Relaxed structures: Cm ScAl3N4(010) [wurtzite (11-20)] on Pm-3m SrTiO3(110)

2 cells of ScAl3N4(010) on 5 of SrTiO3(110), with [001] along [1-10]; the film is strained by −1.3% and −3.5% in the plane and +2.2% along its normal. The learned potential PET-MAD placed the film on the substrate, for up to three pairs of terminations. DFT then relaxed up to 6 Å on each side of the interface, with the rest of the substrate held and the rest of the film rigid, and the same atoms of each slab alone.

The interface (72 Al, 96 N, 105 O, 24 Sc, 35 Sr and 35 Ti atoms), relaxed in r2SCAN+rVV10:
367
Lattice="0 5.5182 0 -19.5099 0 0 0 0 51.84" pbc="T T F"
O -17.556 4.438 6.762
O -13.654 4.438 6.762
O -9.752 4.438 6.762
O -5.85 4.438 6.762
O -1.948 4.438 6.762
O -19.508 2.602 7.667
O -15.606 2.602 7.667
O -11.704 2.602 7.667
O -7.802 2.602 7.667
O -3.9 2.602 7.667
Sr -15.606 0.075 7.844
Sr -11.704 0.075 7.844
Sr -7.802 0.075 7.844
Sr -3.901 0.075 7.844
Sr 0.001 0.075 7.844
Ti -17.558 3.034 7.79
Ti -13.656 3.034 7.79
Ti -9.754 3.034 7.79
Ti -5.852 3.034 7.79
Ti -1.95 3.034 7.79
O -17.558 1.203 9.081
O -13.656 1.203 9.081
O -9.754 1.203 9.081
O -5.852 1.203 9.081
O -1.95 1.203 9.081
O -17.559 3.964 9.341
O -13.657 3.964 9.341
O -9.755 3.964 9.341
O -5.854 3.964 9.341
O -1.951 3.964 9.341
Ti -17.557 0.065 10.568
Ti -13.655 0.065 10.568
Ti -9.753 0.065 10.568
Ti -5.851 0.065 10.568
Ti -1.949 0.065 10.568
Sr -15.607 2.793 10.614
Sr -11.705 2.793 10.614
Sr -7.803 2.793 10.614
Sr -3.901 2.793 10.614
Sr 0.001 2.793 10.614
O -15.608 5.502 10.576
O -11.706 5.502 10.576
O -7.804 5.502 10.576
O -3.902 5.502 10.576
O 0 5.502 10.576
O -17.559 1.38 11.96
O -13.657 1.38 11.96
O -9.755 1.38 11.96
O -5.853 1.38 11.96
O -1.951 1.38 11.96
O -17.559 4.139 11.96
O -13.657 4.139 11.96
O -9.755 4.139 11.96
O -5.853 4.139 11.96
O -1.951 4.139 11.96
Sr -15.608 0 13.34
Sr -11.706 0 13.34
Sr -7.804 0 13.34
Sr -3.902 0 13.34
Sr 0 0 13.34
Ti -17.559 2.759 13.34
O -15.608 2.759 13.34
Ti -13.657 2.759 13.34
O -11.706 2.759 13.34
Ti -9.755 2.759 13.34
O -7.804 2.759 13.34
Ti -5.853 2.759 13.34
O -3.902 2.759 13.34
Ti -1.951 2.759 13.34
O 0 2.759 13.34
O -17.559 1.38 14.72
O -13.657 1.38 14.72
O -9.755 1.38 14.72
O -5.853 1.38 14.72
O -1.951 1.38 14.72
O -17.559 4.139 14.72
O -13.657 4.139 14.72
O -9.755 4.139 14.72
O -5.853 4.139 14.72
O -1.951 4.139 14.72
Ti -17.559 0 16.099
O -15.608 0 16.099
Ti -13.657 0 16.099
O -11.706 0 16.099
Ti -9.755 0 16.099
O -7.804 0 16.099
Ti -5.853 0 16.099
O -3.902 0 16.099
Ti -1.951 0 16.099
O 0 0 16.099
Sr -15.608 2.759 16.099
Sr -11.706 2.759 16.099
Sr -7.804 2.759 16.099
Sr -3.902 2.759 16.099
Sr 0 2.759 16.099
O -17.559 1.38 17.479
O -13.657 1.38 17.479
O -9.755 1.38 17.479
O -5.853 1.38 17.479
O -1.951 1.38 17.479
O -17.559 4.139 17.479
O -13.657 4.139 17.479
O -9.755 4.139 17.479
O -5.853 4.139 17.479
O -1.951 4.139 17.479
Sr -15.608 0 18.858
Sr -11.706 0 18.858
Sr -7.804 0 18.858
Sr -3.902 0 18.858
Sr 0 0 18.858
Ti -17.559 2.759 18.858
O -15.608 2.759 18.858
Ti -13.657 2.759 18.858
O -11.706 2.759 18.858
Ti -9.755 2.759 18.858
O -7.804 2.759 18.858
Ti -5.853 2.759 18.858
O -3.902 2.759 18.858
Ti -1.951 2.759 18.858
O 0 2.759 18.858
O -1.955 4.328 20.095
O -9.752 1.344 20.178
O -13.672 1.364 20.196
O -17.535 4.246 20.177
O -5.876 4.259 20.154
O -17.54 1.479 20.321
O -5.857 1.486 20.332
O -13.721 4.114 20.28
O -9.723 4.102 20.275
O -1.946 1.555 20.35
Sr -11.714 2.83 21.447
O -11.727 5.454 21.45
Sr -19.487 2.64 21.56
Sr -3.888 2.634 21.587
Sr -15.704 2.711 21.613
Sr -7.686 2.683 21.599
Ti -13.644 5.505 21.563
Ti -9.754 5.495 21.563
O -7.856 0.025 21.692
O -15.577 0.065 21.714
O -3.879 0.084 21.695
O -0.009 0.095 21.667
Ti -1.94 5.34 21.678
Ti -17.595 5.419 21.711
Ti -5.809 5.403 21.715
O -1.898 3.875 22.667
O -10.097 1.567 22.814
O -5.736 3.943 22.775
O -17.664 3.969 22.828
O -13.345 1.598 22.865
O -13.579 4.349 23.127
O -9.889 4.336 23.107
O -17.556 1.15 23.342
O -5.939 1.077 23.371
O -1.958 1.019 23.678
O -7.965 2.67 24.108
Sr -11.722 0.183 24.212
O -15.489 2.67 24.162
Ti -9.791 2.661 24.222
Ti -13.588 2.698 24.294
Sr -7.877 5.173 24.279
Sr -15.503 5.343 24.263
Sr -19.336 4.955 24.376
Sr -4.051 4.98 24.369
O -11.722 3.25 24.831
Ti -17.208 2.294 24.892
Ti -6.208 2.145 24.986
Ti -1.725 2.072 25.167
O -1.998 3.845 25.223
O -9.767 1.338 25.444
O -4.368 1.856 25.43
O -19.326 1.968 25.373
O -13.7 1.357 25.478
O -6.2 3.898 25.534
O -17.193 3.984 25.598
N -6.995 1.028 26.442
N -16.948 1.122 26.43
Sc -11.294 4.205 26.777
Al -9.011 0.824 26.945
N -2.076 1.395 26.92
N -9.271 4.519 26.87
N -14.508 4.628 26.939
Al -18.853 1.164 26.986
Al -16.369 4.786 26.984
Sc -1.865 4.785 26.983
Al -6.171 4.853 27.004
Al -13.617 0.747 27.149
Al -3.95 1.298 27.089
N -19.361 4.964 27.15
N -4.32 5.023 27.183
N -11.807 0.538 27.326
Sc -16.351 2.015 28.339
Sc -6.609 2.002 28.374
N -11.978 3.401 28.443
Al -13.836 3.675 28.447
N -14.325 1.85 28.543
N -9.282 1.9 28.505
Al -8.806 3.815 28.504
N -6.897 4.029 28.537
Al -11.265 1.738 28.586
N -19.127 2.121 28.582
N -4.552 2.119 28.628
Al -1.526 2.092 28.625
N -2.204 3.764 28.64
Al -18.71 4.005 28.593
N -16.829 4.015 28.584
Al -4.05 3.929 28.677
N -16.795 1.031 30.05
Sc -11.463 4.642 30.002
N -7.033 1.02 30.079
N -14.218 4.713 30.126
N -9.359 4.68 30.126
Al -16.155 4.805 30.15
Al -8.897 1.004 30.167
Al -18.647 1.116 30.181
Al -13.72 1.08 30.187
Al -4.01 1.192 30.217
N -2.113 1.277 30.19
Al -6.412 4.813 30.195
Sc -1.658 4.809 30.234
N -11.822 1.132 30.27
N -19.123 4.813 30.258
N -4.497 4.849 30.272
Sc -16.289 1.999 31.759
N -14.232 1.971 31.802
Al -11.28 2.012 31.805
N -9.334 2.002 31.78
Sc -6.569 2.01 31.776
N -4.502 2.021 31.84
N -19.102 2.055 31.801
Al -1.529 2.055 31.815
N -11.903 3.745 31.761
N -2.198 3.749 31.825
Al -13.77 3.821 31.792
Al -18.571 3.922 31.817
Al -8.866 3.887 31.787
Al -4.048 3.853 31.844
N -16.683 4.018 31.79
N -6.971 4.02 31.801
N -16.825 1.005 33.433
N -7.07 1.005 33.433
Al -18.674 1.09 33.433
Al -13.704 1.145 33.432
Al -8.919 1.09 33.433
Al -3.949 1.145 33.432
N -11.808 1.243 33.433
N -2.053 1.243 33.433
N -19.082 4.751 33.432
Al -16.179 4.809 33.433
N -14.244 4.801 33.433
Sc -11.393 4.759 33.433
N -9.327 4.751 33.432
Al -6.424 4.809 33.433
N -4.489 4.801 33.433
Sc -1.639 4.759 33.433
N -19.121 2.042 35.069
Sc -16.271 2 35.069
N -14.204 1.992 35.068
Al -11.302 2.05 35.069
N -9.366 2.042 35.069
Sc -6.516 2 35.069
N -4.45 1.992 35.068
Al -1.547 2.05 35.069
Al -13.796 3.849 35.07
N -11.948 3.764 35.069
Al -4.041 3.849 35.07
N -2.193 3.764 35.069
Al -18.582 3.904 35.068
Al -8.827 3.904 35.068
N -16.685 4.002 35.069
N -6.93 4.002 35.069
N -16.825 1.005 36.705
N -7.07 1.005 36.705
Al -18.674 1.09 36.706
Al -13.704 1.145 36.705
Al -8.919 1.09 36.706
Al -3.949 1.145 36.705
N -11.808 1.243 36.705
N -2.053 1.243 36.705
N -19.082 4.751 36.705
Al -16.179 4.809 36.705
N -14.244 4.801 36.706
Sc -11.393 4.759 36.705
N -9.327 4.751 36.705
Al -6.424 4.809 36.705
N -4.489 4.801 36.706
Sc -1.639 4.759 36.705
N -19.121 2.042 38.342
Sc -16.271 2 38.341
N -14.204 1.992 38.341
Al -11.302 2.05 38.341
N -9.366 2.042 38.342
Sc -6.516 2 38.341
N -4.45 1.992 38.341
Al -1.547 2.05 38.341
Al -13.796 3.849 38.342
N -11.948 3.764 38.341
Al -4.041 3.849 38.342
N -2.193 3.764 38.341
Al -18.582 3.904 38.341
Al -8.827 3.904 38.341
N -16.685 4.002 38.342
N -6.93 4.002 38.342
N -16.825 1.005 39.978
N -7.07 1.005 39.978
Al -18.674 1.09 39.978
Al -13.704 1.145 39.977
Al -8.919 1.09 39.978
Al -3.949 1.145 39.977
N -11.808 1.243 39.978
N -2.053 1.243 39.978
N -19.082 4.751 39.977
Al -16.179 4.809 39.977
N -14.244 4.801 39.978
Sc -11.393 4.759 39.977
N -9.327 4.751 39.977
Al -6.424 4.809 39.977
N -4.489 4.801 39.978
Sc -1.639 4.759 39.977
N -19.115 2.029 41.601
Sc -16.29 1.984 41.65
N -14.226 1.984 41.581
N -9.36 2.029 41.601
Sc -6.535 1.984 41.65
N -4.472 1.984 41.581
Al -11.305 2.05 41.601
Al -1.55 2.05 41.601
Al -13.783 3.83 41.575
Al -4.028 3.83 41.575
Al -18.595 3.894 41.562
Al -8.84 3.894 41.562
N -16.699 3.998 41.603
N -6.944 3.998 41.603
N -11.922 3.782 41.663
N -2.167 3.782 41.663
Al -18.655 1.064 43.228
Al -13.782 1.115 43.235
Al -8.9 1.064 43.228
Al -4.027 1.115 43.235
N -11.88 1.261 43.234
N -2.125 1.261 43.234
N -19.14 4.766 43.171
N -14.23 4.759 43.216
N -9.385 4.766 43.171
N -4.475 4.759 43.216
N -16.802 0.978 43.346
N -7.047 0.978 43.346
Al -16.16 4.758 43.264
Al -6.405 4.758 43.264
Sc -11.457 4.783 43.373
Sc -1.702 4.783 43.373
Al -18.477 3.709 44.506
Al -8.722 3.709 44.506
Al -13.752 3.606 44.634
Al -3.997 3.606 44.634
N -19.166 2.05 44.748
N -9.411 2.05 44.748
Al -11.217 2.216 44.66
Al -1.463 2.216 44.66
N -14.386 1.942 44.76
N -4.631 1.942 44.76
N -16.716 3.876 44.808
N -6.961 3.876 44.808
N -12.007 3.77 45.047
N -2.252 3.77 45.047
Sc -16.332 1.9 45.087
Sc -6.577 1.9 45.087

The strained slab of Cm ScAl3N4(010) [wurtzite (11-20)] alone (72 Al, 96 N and 24 Sc atoms), relaxed in r2SCAN+rVV10:
192
Lattice="0 5.5182 0 -19.5099 0 0 0 0 32" pbc="T T F"
N -16.905 1 6.824
N -7.15 1 6.824
Sc -11.462 4.638 6.792
Sc -1.707 4.638 6.792
N -11.853 1.093 7.103
N -2.098 1.093 7.103
N -14.311 4.804 7.15
N -4.556 4.804 7.15
N -19.287 4.699 7.153
N -9.532 4.699 7.153
Al -16.114 4.962 7.216
Al -6.359 4.962 7.216
Al -18.649 0.844 7.254
Al -8.894 0.844 7.254
Al -13.614 0.94 7.397
Al -3.859 0.94 7.397
Sc -16.353 2.024 8.504
Sc -6.598 2.024 8.504
N -11.947 3.721 8.532
N -2.192 3.722 8.532
Al -11.291 1.998 8.628
Al -1.536 1.998 8.628
N -19.12 1.996 8.68
N -14.287 2.002 8.729
N -9.365 1.996 8.68
N -4.532 2.002 8.729
Al -13.793 3.814 8.662
Al -4.039 3.814 8.662
Al -18.668 3.867 8.667
Al -8.912 3.867 8.667
N -16.77 4.014 8.66
N -7.015 4.014 8.66
N -16.807 1.014 10.211
N -7.052 1.014 10.211
Sc -11.434 4.754 10.201
Sc -1.679 4.754 10.201
Al -18.666 1.057 10.308
Al -13.734 1.145 10.345
Al -8.911 1.057 10.308
Al -3.979 1.145 10.345
N -11.843 1.251 10.295
N -2.088 1.251 10.295
N -19.126 4.738 10.312
N -9.372 4.738 10.312
Al -16.179 4.806 10.286
N -14.237 4.789 10.299
Al -6.424 4.806 10.286
N -4.482 4.788 10.299
N -19.11 2.032 11.914
Sc -16.306 2.005 11.887
N -14.241 2.006 11.943
Al -11.292 2.047 11.909
N -9.355 2.032 11.914
Sc -6.551 2.005 11.887
N -4.486 2.006 11.943
Al -1.537 2.047 11.909
Al -13.789 3.849 11.927
N -11.931 3.77 11.886
Al -4.034 3.849 11.927
N -2.176 3.77 11.886
Al -18.602 3.903 11.919
Al -8.847 3.902 11.919
N -16.709 4.015 11.911
N -6.954 4.015 11.911
N -16.831 1.007 13.544
N -7.076 1.007 13.544
Al -18.679 1.092 13.545
Al -13.71 1.147 13.543
Al -8.924 1.092 13.545
Al -3.955 1.147 13.543
N -11.813 1.245 13.544
N -2.058 1.245 13.544
N -19.087 4.753 13.543
Al -16.185 4.811 13.544
N -14.249 4.803 13.544
Sc -11.399 4.761 13.544
N -9.333 4.753 13.543
Al -6.43 4.811 13.544
N -4.494 4.803 13.544
Sc -1.644 4.761 13.544
N -19.127 2.044 15.181
Sc -16.276 2.002 15.18
N -14.21 1.994 15.18
N -9.372 2.044 15.181
Sc -6.521 2.002 15.18
N -4.455 1.994 15.18
Al -11.307 2.052 15.18
Al -1.552 2.052 15.18
N -11.953 3.766 15.18
N -2.198 3.766 15.18
Al -18.587 3.906 15.18
Al -13.802 3.851 15.181
Al -8.832 3.906 15.18
Al -4.047 3.851 15.181
N -16.691 4.004 15.18
N -6.936 4.004 15.18
N -16.831 1.007 16.817
N -7.076 1.007 16.817
Al -18.679 1.092 16.817
Al -13.71 1.147 16.816
Al -8.924 1.092 16.817
Al -3.955 1.147 16.816
N -11.813 1.245 16.817
N -2.058 1.245 16.817
N -19.087 4.753 16.816
Al -16.185 4.811 16.816
N -14.249 4.803 16.817
Sc -11.399 4.761 16.817
N -9.333 4.753 16.816
Al -6.43 4.811 16.816
N -4.494 4.803 16.817
Sc -1.644 4.761 16.817
N -19.127 2.044 18.453
Sc -16.276 2.002 18.453
N -14.21 1.994 18.452
N -9.372 2.044 18.453
Sc -6.521 2.002 18.453
N -4.455 1.994 18.452
Al -11.307 2.052 18.453
Al -1.552 2.052 18.453
N -11.953 3.766 18.453
N -2.198 3.766 18.453
Al -18.587 3.906 18.452
Al -13.802 3.851 18.453
Al -8.832 3.906 18.452
Al -4.047 3.851 18.453
N -16.691 4.004 18.453
N -6.936 4.004 18.453
N -16.831 1.007 20.089
N -7.076 1.007 20.089
Al -18.679 1.092 20.089
Al -13.71 1.147 20.088
Al -8.924 1.092 20.089
Al -3.955 1.147 20.088
N -11.813 1.245 20.089
N -2.058 1.245 20.089
N -19.087 4.753 20.088
Al -16.185 4.811 20.089
N -14.249 4.803 20.089
Sc -11.399 4.761 20.089
N -9.333 4.753 20.088
Al -6.43 4.811 20.089
N -4.494 4.803 20.089
Sc -1.644 4.761 20.089
N -19.12 2.031 21.712
N -14.232 1.987 21.692
N -9.366 2.031 21.712
N -4.477 1.987 21.692
Al -11.31 2.053 21.712
Al -1.555 2.053 21.712
Al -13.788 3.832 21.686
Al -4.033 3.832 21.686
Al -18.601 3.896 21.673
Al -8.846 3.896 21.673
N -16.704 4.001 21.715
N -6.949 4.001 21.715
Sc -16.295 1.986 21.761
Sc -6.54 1.986 21.761
N -11.928 3.784 21.774
N -2.173 3.784 21.774
Al -18.661 1.066 23.34
Al -13.787 1.117 23.346
Al -8.906 1.066 23.34
Al -4.032 1.117 23.346
N -11.885 1.263 23.345
N -2.13 1.263 23.345
N -19.145 4.768 23.283
N -14.235 4.761 23.327
N -9.39 4.768 23.283
N -4.481 4.761 23.327
Al -16.166 4.761 23.375
Al -6.411 4.761 23.375
N -16.808 0.98 23.457
N -7.052 0.98 23.457
Sc -11.463 4.785 23.484
Sc -1.708 4.785 23.484
Al -18.483 3.712 24.618
Al -8.727 3.712 24.618
Al -13.758 3.608 24.745
Al -4.003 3.608 24.745
Al -11.223 2.218 24.772
Al -1.468 2.218 24.772
N -14.392 1.944 24.871
N -4.637 1.944 24.871
N -19.171 2.052 24.859
N -9.416 2.052 24.859
N -16.721 3.878 24.919
N -6.966 3.878 24.919
Sc -16.338 1.902 25.198
Sc -6.583 1.902 25.198
N -12.012 3.772 25.158
N -2.257 3.772 25.158
